Relaxed crystal structures

TiO2 (I41/amd), relaxed in r2SCAN+U:
{"group": "I4_1/amd", "origin": 1, "cell": {"a": 3.784, "c": 9.611}, "sites": [["Ti", "4a", 0, 0, 0], ["O", "8e", 0, 0, 0.2069]]}

Li2TiO3 (C2/m), relaxed in r2SCAN+U:
{"group": "C2/m", "cell": {"a": 5.072, "b": 8.75, "c": 5.077, "beta": 109.87}, "sites": [["Ti", "4g", 0, 0.1677, 0], ["Li", "2b", 0, 0.5, 0], ["Li", "2c", 0, 0, 0.5], ["Li", "4h", 0, 0.6595, 0.5], ["O", "4i", 0.2207, 0, 0.2318], ["O", "8j", 0.2549, 0.322, 0.2268]]}

Li5Ti3O8 (F222), relaxed in r2SCAN+U:
{"group": "F222", "cell": {"a": 5.816, "b": 11.581, "c": 8.456}, "sites": [["Ti", "4a", 0, 0, 0], ["Ti", "8i", 0.25, 0.1314, 0.25], ["Li", "4b", 0, 0, 0.5], ["Li", "8f", 0, 0.255, 0], ["Li", "8i", 0.25, 0.6351, 0.25], ["O", "8g", 0, 0, 0.2336], ["O", "8j", 0.0074, 0.25, 0.25], ["O", "16k", 0.2402, 0.1181, 0.0194]]}

Li4Ti3O8 (C2), relaxed in r2SCAN+U:
{"group": "C2", "cell": {"a": 5.726, "b": 11.468, "c": 5.238, "beta": 123.43}, "sites": [["Ti", "2a", 0, 0.004, 0], ["Ti", "2b", 0, 0.6336, 0.5], ["Ti", "2b", 0, 0.8841, 0.5], ["Li", "2a", 0, 0.5052, 0], ["Li", "2a", 0, 0.2565, 0], ["Li", "2a", 0, 0.7434, 0], ["Li", "2b", 0, 0.3554, 0.5], ["O", "4c", 0.2389, 0.996, 0.4599], ["O", "4c", 0.2761, 0.2549, 0.4983], ["O", "4c", 0.2718, 0.1197, 0.0616], ["O", "4c", 0.2175, 0.8864, 0.9478]]}

Li4Ti3O8 (F222), relaxed in r2SCAN+U:
{"group": "F222", "cell": {"a": 5.728, "b": 8.614, "c": 11.451}, "sites": [["Li", "8g", 0, 0, 0.261], ["Li", "8h", 0.25, 0.25, 0.1346], ["Ti", "4a", 0, 0, 0], ["Ti", "8h", 0.25, 0.25, 0.6237], ["O", "8f", 0, 0.2314, 0], ["O", "8j", 0.5182, 0.25, 0.25], ["O", "16k", 0.2333, 0.0272, 0.8792]]}

Li4Ti3O8 (C2), relaxed in r2SCAN+U:
{"group": "C2", "cell": {"a": 8.7, "b": 5.702, "c": 7.195, "beta": 127.39}, "sites": [["Li", "4c", 0.0788, 0, 0.7301], ["Li", "4c", 0.2394, 0.2489, 0.479], ["Ti", "2a", 0, 0.7101, 0], ["Ti", "4c", 0.1388, 0.4963, 0.7525], ["O", "2b", 0, 0.2634, 0.5], ["O", "2b", 0, 0.7278, 0.5], ["O", "4c", 0.0891, 0.5041, 0.243], ["O", "4c", 0.1455, 0.9756, 0.2433], ["O", "4c", 0.2305, 0.7397, 0.0029]]}

LiTi2O4 (R-3m), relaxed in r2SCAN+U:
{"group": "R-3m", "cell": {"a": 5.994, "c": 14.446}, "sites": [["Li", "6c", 0, 0, 0.376], ["Ti", "3a", 0, 0, 0], ["Ti", "9d", 0.5, 0, 0.5], ["O", "6c", 0, 0, 0.2365], ["O", "18h", 0.1496, 0.8504, 0.087]]}
